Relaxed structures: Pm-3m KMgF3(100) on I-4 Cu2ZnSnS4(100)

4 cells of KMgF3(100) on 1 of Cu2ZnSnS4(100), with [011] along [010]; the film is strained by −3.4% and −3.6% in the plane and +2.4% along its normal. The learned potential PET-MAD placed the film on the substrate, for up to three pairs of terminations. DFT then relaxed up to 6 Å on each side of the interface, with the rest of the substrate held and the rest of the film rigid, and the same atoms of each slab alone.

The interface (18 Cu, 60 F, 20 K, 20 Mg, 36 S, 9 Sn and 9 Zn atoms), relaxed in r2SCAN+rVV10:
172
Lattice="5.3958 0 0 0 10.7689 0 0 0 60.48" pbc="T T F"
S 1.429 9.623 7.348
S 3.938 6.584 7.412
Sn 2.661 8.156 8.661
Zn 5.148 5.97 9.112
Cu 0.255 10.191 9.054
Cu 2.686 2.675 9.88
S 1.24 1.166 10.206
S 4.138 4.163 10.258
S 4.058 9.38 10.336
S 1.423 6.748 10.356
Cu 2.729 5.372 11.633
Cu 0.019 8.05 11.617
Zn 2.709 10.719 11.63
Sn 0.029 2.676 11.721
S 4.102 6.687 12.932
S 1.262 9.462 12.97
S 3.975 1.28 13.095
S 1.463 4.11 13.067
Cu 0 0 14.359
Cu 2.698 2.692 14.359
Zn 0 5.385 14.359
Sn 2.698 8.077 14.359
S 1.393 1.3 15.629
S 3.968 4.085 15.664
S 1.305 6.684 15.786
S 4.125 9.469 15.752
Zn 2.698 0 17.057
Sn 0 2.692 17.057
Cu 2.698 5.385 17.057
Cu 0 8.077 17.057
S 4.091 6.684 18.327
S 1.428 4.085 18.449
S 1.27 9.469 18.362
S 4.003 1.3 18.484
Cu 0 0 19.755
Cu 2.698 2.692 19.755
Zn 0 5.385 19.755
Sn 2.698 8.077 19.755
S 1.393 1.3 21.025
S 3.968 4.085 21.06
S 4.125 9.469 21.147
S 1.305 6.684 21.182
Zn 2.698 0 22.452
Sn 0 2.692 22.452
Cu 2.698 5.385 22.452
Cu 0 8.077 22.452
S 4.091 6.684 23.723
S 1.428 4.085 23.845
S 1.27 9.469 23.758
S 4.003 1.3 23.88
Cu 0 0 25.15
Cu 2.698 2.692 25.15
Zn 0 5.385 25.15
Sn 2.698 8.077 25.15
S 1.429 1.275 26.423
S 3.927 4.116 26.443
S 4.145 9.457 26.542
S 1.284 6.691 26.579
Sn 5.352 2.663 27.772
Cu 2.642 5.359 27.874
Cu 5.363 8.047 27.917
Zn 2.708 10.717 27.89
S 1.244 4.142 29.246
S 3.946 6.745 29.154
S 1.365 9.363 29.164
S 4.16 1.178 29.327
Cu 2.713 2.684 29.679
Zn 0.239 5.957 30.357
Cu 5.168 10.2 30.397
Sn 2.741 8.159 30.876
S 1.387 6.626 32.082
S 4.026 9.637 32.135
F 2.549 2.635 34.81
F 5.245 5.311 34.803
F 2.552 8.015 34.816
K 5.25 8.023 34.844
F 5.256 10.733 34.82
K 5.247 2.63 34.874
K 2.558 5.322 34.889
K 2.54 10.712 34.874
Mg 2.549 2.634 36.836
F 1.198 3.977 36.848
F 3.897 3.982 36.85
Mg 5.249 5.327 36.831
F 1.206 6.667 36.846
F 3.903 6.675 36.847
Mg 2.55 8.019 36.83
F 1.196 9.361 36.849
F 3.895 9.37 36.848
Mg 5.247 10.711 36.837
F 1.202 1.288 36.856
F 3.901 1.293 36.852
F 2.55 2.636 38.872
K 5.247 2.635 38.882
K 2.55 5.328 38.88
F 5.248 5.326 38.87
F 2.55 8.018 38.87
K 5.247 8.018 38.876
K 2.549 10.71 38.88
F 5.246 10.711 38.872
F 1.2 1.288 40.902
F 3.898 1.288 40.902
Mg 2.549 2.635 40.902
F 1.2 3.981 40.902
F 3.898 3.981 40.902
Mg 5.247 5.327 40.902
F 1.2 6.673 40.902
F 3.898 6.673 40.902
Mg 2.549 8.019 40.902
F 1.2 9.365 40.902
F 3.898 9.365 40.902
Mg 5.247 10.711 40.902
F 2.549 2.635 42.926
K 5.247 2.635 42.926
K 2.549 5.327 42.926
F 5.247 5.327 42.926
F 2.549 8.019 42.926
K 5.247 8.019 42.926
K 2.549 10.711 42.926
F 5.247 10.711 42.926
F 1.2 1.288 44.949
F 3.898 1.288 44.949
Mg 2.549 2.635 44.949
F 1.2 3.981 44.949
F 3.898 3.981 44.949
Mg 5.247 5.327 44.949
F 1.2 6.673 44.949
F 3.898 6.673 44.949
Mg 2.549 8.019 44.949
F 1.2 9.365 44.949
F 3.898 9.365 44.949
Mg 5.247 10.711 44.949
F 2.549 2.635 46.972
K 5.247 2.635 46.972
K 2.549 5.327 46.972
F 5.247 5.327 46.972
F 2.549 8.019 46.972
K 5.247 8.019 46.972
K 2.549 10.711 46.972
F 5.247 10.711 46.972
F 1.2 1.29 49.004
F 3.898 1.286 49.005
Mg 2.552 2.635 48.995
F 1.2 3.978 49.005
F 3.898 3.982 49.004
Mg 5.25 5.327 48.995
F 1.2 6.674 49.004
F 3.898 6.671 49.005
Mg 2.552 8.02 48.995
F 1.2 9.363 49.005
F 3.898 9.367 49.004
Mg 5.25 10.712 48.995
F 2.55 2.636 51.016
F 5.247 5.328 51.016
F 2.55 8.02 51.016
F 5.247 10.713 51.016
K 5.247 2.635 51.067
K 2.549 5.327 51.067
K 5.247 8.02 51.067
K 2.549 10.712 51.067
Mg 2.549 2.635 52.987
Mg 5.247 5.327 52.987
Mg 2.549 8.019 52.987
Mg 5.247 10.712 52.987
F 1.197 1.29 53.111
F 3.896 1.287 53.115
F 1.198 3.979 53.115
F 3.895 3.982 53.111
F 1.197 6.675 53.111
F 3.896 6.671 53.115
F 1.198 9.363 53.115
F 3.895 9.367 53.111

The strained slab of Pm-3m KMgF3(100) alone (60 F, 20 K and 20 Mg atoms), relaxed in r2SCAN+rVV10:
100
Lattice="5.3958 0 0 0 10.7689 0 0 0 32" pbc="T T F"
F 2.545 2.637 6.854
K 5.243 2.637 6.893
K 2.546 5.33 6.893
F 5.243 5.329 6.854
F 2.545 8.021 6.854
K 5.243 8.022 6.893
K 2.546 10.714 6.893
F 5.243 10.714 6.854
F 1.196 1.29 8.887
F 3.894 1.29 8.886
Mg 2.545 2.637 8.869
F 1.196 3.983 8.886
F 3.894 3.983 8.887
Mg 5.243 5.329 8.869
F 1.196 6.675 8.887
F 3.894 6.675 8.886
Mg 2.545 8.021 8.869
F 1.196 9.367 8.886
F 3.894 9.367 8.887
Mg 5.243 10.713 8.869
F 2.545 2.637 10.908
K 5.243 2.637 10.913
K 2.545 5.329 10.913
F 5.243 5.329 10.908
F 2.545 8.021 10.908
K 5.243 8.021 10.913
K 2.545 10.713 10.913
F 5.243 10.713 10.908
F 1.197 1.29 12.939
F 3.895 1.29 12.939
Mg 2.546 2.636 12.939
F 1.197 3.982 12.939
F 3.895 3.982 12.939
Mg 5.243 5.329 12.939
F 1.197 6.675 12.939
F 3.895 6.675 12.939
Mg 2.546 8.021 12.939
F 1.197 9.367 12.939
F 3.895 9.367 12.939
Mg 5.243 10.713 12.939
F 2.546 2.636 14.962
K 5.243 2.636 14.962
K 2.546 5.329 14.962
F 5.243 5.329 14.962
F 2.546 8.021 14.962
K 5.243 8.021 14.962
K 2.546 10.713 14.962
F 5.243 10.713 14.962
F 1.197 1.29 16.985
F 3.895 1.29 16.985
Mg 2.546 2.636 16.985
F 1.197 3.982 16.985
F 3.895 3.982 16.985
Mg 5.243 5.329 16.985
F 1.197 6.675 16.985
F 3.895 6.675 16.985
Mg 2.546 8.021 16.985
F 1.197 9.367 16.985
F 3.895 9.367 16.985
Mg 5.243 10.713 16.985
F 2.546 2.636 19.008
K 5.243 2.636 19.008
K 2.546 5.329 19.008
F 5.243 5.329 19.008
F 2.546 8.021 19.008
K 5.243 8.021 19.008
K 2.546 10.713 19.008
F 5.243 10.713 19.008
F 1.197 1.292 21.04
F 3.894 1.288 21.042
Mg 2.548 2.637 21.031
F 1.196 3.98 21.042
F 3.894 3.984 21.04
Mg 5.246 5.329 21.031
F 1.197 6.676 21.04
F 3.894 6.672 21.042
Mg 2.548 8.021 21.031
F 1.196 9.365 21.042
F 3.894 9.368 21.04
Mg 5.246 10.714 21.031
F 2.546 2.638 23.052
K 5.243 2.637 23.103
K 2.546 5.329 23.103
F 5.244 5.33 23.052
F 2.546 8.022 23.052
K 5.243 8.021 23.103
K 2.546 10.714 23.103
F 5.244 10.714 23.052
Mg 2.545 2.637 25.024
Mg 5.243 5.329 25.024
Mg 2.545 8.021 25.024
Mg 5.243 10.713 25.024
F 1.194 1.292 25.147
F 3.891 3.984 25.147
F 1.194 6.676 25.147
F 3.891 9.369 25.147
F 3.892 1.288 25.151
F 1.194 3.981 25.151
F 3.892 6.673 25.151
F 1.194 9.365 25.151

The interface (18 Cu, 60 F, 20 K, 20 Mg, 36 S, 9 Sn and 9 Zn atoms), relaxed in r2SCAN+rVV10:
172
Lattice="5.3958 0 0 0 10.7689 0 0 0 60.48" pbc="T T F"
S 1.429 9.623 7.388
S 3.938 6.584 7.453
Sn 2.661 8.156 8.702
Cu 0.255 10.191 9.095
Zn 5.148 5.97 9.153
Cu 2.686 2.675 9.92
S 1.24 1.166 10.246
S 4.138 4.163 10.298
S 1.423 6.748 10.396
S 4.058 9.38 10.377
Cu 2.729 5.372 11.673
Cu 0.019 8.05 11.657
Zn 2.709 10.719 11.671
Sn 0.029 2.676 11.762
S 4.102 6.687 12.973
S 1.262 9.462 13.011
S 3.975 1.28 13.136
S 1.463 4.11 13.107
Cu 0 0 14.399
Cu 2.698 2.692 14.399
Zn 0 5.385 14.399
Sn 2.698 8.077 14.399
S 1.393 1.3 15.67
S 3.968 4.085 15.704
S 1.305 6.684 15.827
S 4.125 9.469 15.792
Zn 2.698 0 17.097
Sn 0 2.692 17.097
Cu 2.698 5.385 17.097
Cu 0 8.077 17.097
S 4.091 6.684 18.368
S 1.27 9.469 18.402
S 4.003 1.3 18.524
S 1.428 4.085 18.49
Cu 0 0 19.795
Cu 2.698 2.692 19.795
Zn 0 5.385 19.795
Sn 2.698 8.077 19.795
S 1.393 1.3 21.065
S 3.968 4.085 21.1
S 1.305 6.684 21.222
S 4.125 9.469 21.188
Zn 2.698 0 22.493
Sn 0 2.692 22.493
Cu 2.698 5.385 22.493
Cu 0 8.077 22.493
S 4.091 6.684 23.763
S 1.27 9.469 23.798
S 4.003 1.3 23.92
S 1.428 4.085 23.886
Cu 0 0 25.191
Cu 2.698 2.692 25.191
Zn 0 5.385 25.191
Sn 2.698 8.077 25.191
S 1.435 1.268 26.463
S 3.927 4.117 26.484
S 1.292 6.683 26.619
S 4.139 9.46 26.583
Sn 5.351 2.658 27.8
Cu 2.653 5.36 27.927
Cu 5.362 8.041 27.93
Zn 2.709 10.718 27.944
S 3.961 6.755 29.198
S 1.357 9.339 29.202
S 1.247 4.127 29.275
S 4.175 1.176 29.36
Cu 2.717 2.671 29.722
Zn 0.221 5.919 30.408
Cu 5.196 10.168 30.467
Sn 2.734 8.153 30.916
S 1.527 6.464 32.067
S 3.863 9.801 32.115
F 2.6 2.65 34.715
F 5.299 2.658 34.739
F 5.281 5.337 34.727
F 2.597 8.03 34.761
F 5.295 10.748 34.797
Mg 1.248 1.315 34.927
Mg 3.944 3.99 34.922
F 2.59 5.328 34.86
Mg 1.238 6.69 34.884
F 5.293 8.036 34.854
Mg 3.947 9.383 34.875
F 2.587 10.737 34.874
K 3.942 1.29 36.836
K 1.249 4.009 36.836
K 3.939 6.698 36.821
K 1.243 9.377 36.822
F 1.238 1.342 36.89
F 3.959 3.974 36.884
F 1.237 6.681 36.878
F 3.941 9.379 36.88
Mg 1.244 1.307 38.911
F 5.284 2.645 38.912
F 2.587 2.659 38.902
Mg 3.944 3.996 38.911
F 2.6 5.348 38.892
F 5.298 5.335 38.897
Mg 1.243 6.69 38.901
F 2.586 8.041 38.898
F 5.284 8.028 38.902
Mg 3.942 9.38 38.899
F 2.599 10.736 38.896
F 5.298 10.722 38.895
F 1.244 1.305 40.93
K 3.942 1.305 40.93
K 1.244 3.997 40.93
F 3.942 3.997 40.93
F 1.244 6.689 40.93
K 3.942 6.689 40.93
K 1.244 9.382 40.93
F 3.942 9.382 40.93
Mg 1.244 1.305 42.953
F 2.593 2.651 42.953
F 5.291 2.651 42.953
Mg 3.942 3.997 42.953
F 2.593 5.343 42.953
F 5.291 5.343 42.953
Mg 1.244 6.689 42.953
F 2.593 8.035 42.953
F 5.291 8.035 42.953
Mg 3.942 9.382 42.953
F 2.593 10.728 42.953
F 5.291 10.728 42.953
F 1.244 1.305 44.976
K 3.942 1.305 44.976
K 1.244 3.997 44.976
F 3.942 3.997 44.976
F 1.244 6.689 44.976
K 3.942 6.689 44.976
K 1.244 9.382 44.976
F 3.942 9.382 44.976
Mg 1.244 1.305 47
F 2.593 2.651 47
F 5.291 2.651 47
Mg 3.942 3.997 47
F 2.593 5.343 47
F 5.291 5.343 47
Mg 1.244 6.689 47
F 2.593 8.035 47
F 5.291 8.035 47
Mg 3.942 9.382 47
F 2.593 10.728 47
F 5.291 10.728 47
F 1.242 1.305 49.028
K 3.938 1.301 49.027
K 1.24 3.994 49.027
F 3.94 3.998 49.028
F 1.242 6.69 49.028
K 3.938 6.686 49.027
K 1.24 9.378 49.027
F 3.94 9.382 49.028
Mg 1.243 1.306 51.063
F 2.592 2.651 51.053
F 5.29 2.651 51.056
Mg 3.941 3.998 51.063
F 2.592 5.343 51.056
F 5.29 5.344 51.053
Mg 1.243 6.69 51.063
F 2.592 8.036 51.053
F 5.29 8.035 51.056
Mg 3.941 9.382 51.063
F 2.592 10.727 51.056
F 5.29 10.728 51.053
F 1.243 1.307 53.088
K 3.943 1.307 53.052
K 1.245 3.999 53.052
F 3.941 3.999 53.088
F 1.243 6.691 53.088
K 3.943 6.692 53.052
K 1.245 9.384 53.052
F 3.941 9.383 53.088

The strained slab of Pm-3m KMgF3(100) alone (60 F, 20 K and 20 Mg atoms), relaxed in r2SCAN+rVV10:
100
Lattice="5.3958 0 0 0 10.7689 0 0 0 32" pbc="T T F"
F 5.288 2.648 6.85
F 2.589 2.645 6.856
F 2.587 5.336 6.854
F 5.286 5.339 6.854
F 2.589 8.03 6.852
F 5.288 8.031 6.854
F 2.586 10.72 6.856
F 5.286 10.723 6.853
Mg 1.239 1.3 6.974
Mg 3.938 3.992 6.974
Mg 1.24 6.684 6.974
Mg 3.938 9.376 6.974
F 1.238 1.3 8.95
K 3.936 1.298 8.893
K 1.242 3.993 8.894
F 3.939 3.991 8.95
F 1.24 6.684 8.95
K 3.939 6.684 8.891
K 1.241 9.377 8.893
F 3.938 9.375 8.95
Mg 1.24 1.299 10.973
F 5.281 2.639 10.966
F 2.583 2.651 10.964
Mg 3.938 3.991 10.973
F 2.595 5.343 10.964
F 5.293 5.332 10.965
Mg 1.24 6.684 10.974
F 2.584 8.035 10.966
F 5.282 8.024 10.965
Mg 3.938 9.376 10.974
F 2.595 10.728 10.964
F 5.292 10.716 10.965
F 1.24 1.299 12.997
K 3.938 1.299 12.997
K 1.24 3.991 12.997
F 3.938 3.991 12.997
F 1.24 6.683 12.997
K 3.938 6.683 12.997
K 1.24 9.376 12.997
F 3.938 9.376 12.997
Mg 1.24 1.299 15.02
F 2.589 2.645 15.02
F 5.287 2.645 15.02
Mg 3.938 3.991 15.02
F 2.589 5.337 15.02
F 5.287 5.337 15.02
Mg 1.24 6.683 15.02
F 2.589 8.03 15.02
F 5.287 8.03 15.02
Mg 3.938 9.376 15.02
F 2.589 10.722 15.02
F 5.287 10.722 15.02
F 1.24 1.299 17.043
K 3.938 1.299 17.043
K 1.24 3.991 17.043
F 3.938 3.991 17.043
F 1.24 6.683 17.043
K 3.938 6.683 17.043
K 1.24 9.376 17.043
F 3.938 9.376 17.043
Mg 1.24 1.299 19.066
F 2.589 2.645 19.066
F 5.287 2.645 19.066
Mg 3.938 3.991 19.066
F 2.589 5.337 19.066
F 5.287 5.337 19.066
Mg 1.24 6.683 19.066
F 2.589 8.03 19.066
F 5.287 8.03 19.066
Mg 3.938 9.376 19.066
F 2.589 10.722 19.066
F 5.287 10.722 19.066
F 1.239 1.299 21.094
K 3.934 1.296 21.093
K 1.236 3.988 21.093
F 3.937 3.992 21.094
F 1.239 6.684 21.094
K 3.934 6.68 21.093
K 1.236 9.372 21.093
F 3.937 9.376 21.094
Mg 1.239 1.3 23.129
F 2.588 2.646 23.119
F 5.286 2.645 23.122
Mg 3.937 3.992 23.129
F 2.588 5.337 23.122
F 5.286 5.338 23.119
Mg 1.239 6.684 23.129
F 2.588 8.03 23.119
F 5.286 8.029 23.122
Mg 3.937 9.376 23.129
F 2.588 10.722 23.122
F 5.286 10.722 23.119
K 3.939 1.301 25.119
K 1.241 3.993 25.119
K 3.939 6.686 25.119
K 1.241 9.378 25.119
F 1.239 1.301 25.154
F 3.937 3.993 25.154
F 1.239 6.685 25.154
F 3.937 9.378 25.154

The interface (18 Cu, 60 F, 20 K, 20 Mg, 36 S, 9 Sn and 9 Zn atoms), relaxed in r2SCAN+rVV10:
172
Lattice="5.3958 0 0 0 10.7689 0 0 0 60.48" pbc="T T F"
S 1.843 4.797 7.742
S 3.369 6.274 7.846
Sn 2.123 8.341 8.957
Zn 5.387 5.524 9.132
Cu 2.264 3.329 9.332
Cu 0.347 10.395 9.722
S 1.499 1.409 10.265
S 4.068 4.079 10.418
S 4.008 9.297 10.43
S 1.252 6.74 10.641
Cu 2.706 5.37 11.735
Zn 2.773 10.751 11.728
Sn 0.036 2.68 11.82
Cu 5.345 8.118 11.883
S 4.066 6.667 13.087
S 1.294 9.521 13.097
S 4.011 1.289 13.213
S 1.458 4.083 13.196
Cu 0 0 14.493
Cu 2.698 2.692 14.493
Zn 0 5.385 14.493
Sn 2.698 8.077 14.493
S 1.393 1.3 15.763
S 3.968 4.085 15.798
S 1.305 6.684 15.92
S 4.125 9.469 15.885
Zn 2.698 0 17.191
Sn 0 2.692 17.191
Cu 2.698 5.385 17.191
Cu 0 8.077 17.191
S 4.091 6.684 18.461
S 1.27 9.469 18.496
S 4.003 1.3 18.618
S 1.428 4.085 18.583
Cu 0 0 19.888
Cu 2.698 2.692 19.888
Zn 0 5.385 19.888
Sn 2.698 8.077 19.888
S 1.393 1.3 21.159
S 3.968 4.085 21.194
S 1.305 6.684 21.316
S 4.125 9.469 21.281
Zn 2.698 0 22.586
Sn 0 2.692 22.586
Cu 2.698 5.385 22.586
Cu 0 8.077 22.586
S 4.091 6.684 23.857
S 1.27 9.469 23.891
S 4.003 1.3 24.014
S 1.428 4.085 23.979
Cu 0 0 25.284
Cu 2.698 2.692 25.284
Zn 0 5.385 25.284
Sn 2.698 8.077 25.284
S 1.399 1.273 26.555
S 3.92 4.11 26.585
S 1.313 6.691 26.702
S 4.117 9.502 26.685
Sn 5.343 2.667 27.905
Cu 2.701 5.451 28.044
Cu 0.055 8.145 27.963
Zn 2.609 10.693 28.031
S 4.142 6.79 29.205
S 1.314 4.079 29.288
S 1.457 9.256 29.412
S 3.882 1.389 29.467
Cu 5.323 10.639 29.921
Cu 3.042 3.222 30.392
Zn 5.387 5.476 30.611
Sn 3.286 8.309 31.027
S 3.503 4.692 31.92
S 1.943 6.167 31.884
F 0.046 2.775 34.337
F 0.054 8.163 34.293
F 0.053 0.085 34.4
F 2.745 0.083 34.393
F 2.757 8.167 34.393
F 2.74 2.769 34.501
F 0.046 5.47 34.526
Mg 1.402 6.808 34.547
Mg 4.107 9.508 34.537
Mg 1.39 1.437 34.557
Mg 4.09 4.123 34.568
F 2.752 5.475 34.749
F 1.373 1.425 36.529
K 4.088 1.428 36.475
K 1.4 4.127 36.512
K 4.098 6.811 36.511
F 1.357 6.901 36.544
K 1.406 9.517 36.468
F 4.114 9.498 36.512
F 4.147 4.059 36.561
F 0.04 0.095 38.546
F 2.739 0.077 38.531
F 2.74 5.465 38.535
Mg 1.397 1.431 38.562
F 0.061 2.781 38.586
F 2.756 2.765 38.558
Mg 4.101 4.12 38.561
F 0.043 5.483 38.562
Mg 1.397 6.826 38.556
F 0.058 8.181 38.577
F 2.759 8.161 38.556
Mg 4.099 9.511 38.559
F 1.4 1.434 40.586
K 4.098 1.434 40.586
K 1.4 4.126 40.586
F 4.098 4.126 40.586
F 1.4 6.818 40.586
K 4.098 6.818 40.586
K 1.4 9.511 40.586
F 4.098 9.511 40.586
F 0.051 0.088 42.609
F 2.749 0.088 42.609
Mg 1.4 1.434 42.609
F 0.051 2.78 42.609
F 2.749 2.78 42.609
Mg 4.098 4.126 42.609
F 0.051 5.472 42.609
F 2.749 5.472 42.609
Mg 1.4 6.818 42.609
F 0.051 8.164 42.609
F 2.749 8.164 42.609
Mg 4.098 9.511 42.609
F 1.4 1.434 44.632
K 4.098 1.434 44.632
K 1.4 4.126 44.632
F 4.098 4.126 44.632
F 1.4 6.818 44.632
K 4.098 6.818 44.632
K 1.4 9.511 44.632
F 4.098 9.511 44.632
F 0.051 0.088 46.655
F 2.749 0.088 46.655
Mg 1.4 1.434 46.655
F 0.051 2.78 46.655
F 2.749 2.78 46.655
Mg 4.098 4.126 46.655
F 0.051 5.472 46.655
F 2.749 5.472 46.655
Mg 1.4 6.818 46.655
F 0.051 8.164 46.655
F 2.749 8.164 46.655
Mg 4.098 9.511 46.655
F 1.398 1.434 48.683
K 4.093 1.43 48.682
K 1.395 4.123 48.682
F 4.096 4.127 48.683
F 1.398 6.819 48.683
K 4.093 6.815 48.682
K 1.395 9.507 48.682
F 4.096 9.511 48.683
F 0.05 0.088 50.708
F 2.747 0.087 50.711
Mg 1.399 1.435 50.718
F 0.05 2.78 50.711
F 2.748 2.78 50.708
Mg 4.097 4.127 50.718
F 0.05 5.473 50.708
F 2.747 5.472 50.711
Mg 1.399 6.819 50.718
F 0.05 8.164 50.711
F 2.748 8.165 50.708
Mg 4.097 9.511 50.718
F 1.399 1.436 52.743
K 4.098 1.436 52.707
K 1.4 4.128 52.707
F 4.097 4.128 52.743
F 1.399 6.82 52.743
K 4.098 6.821 52.707
K 1.4 9.513 52.707
F 4.097 9.512 52.743
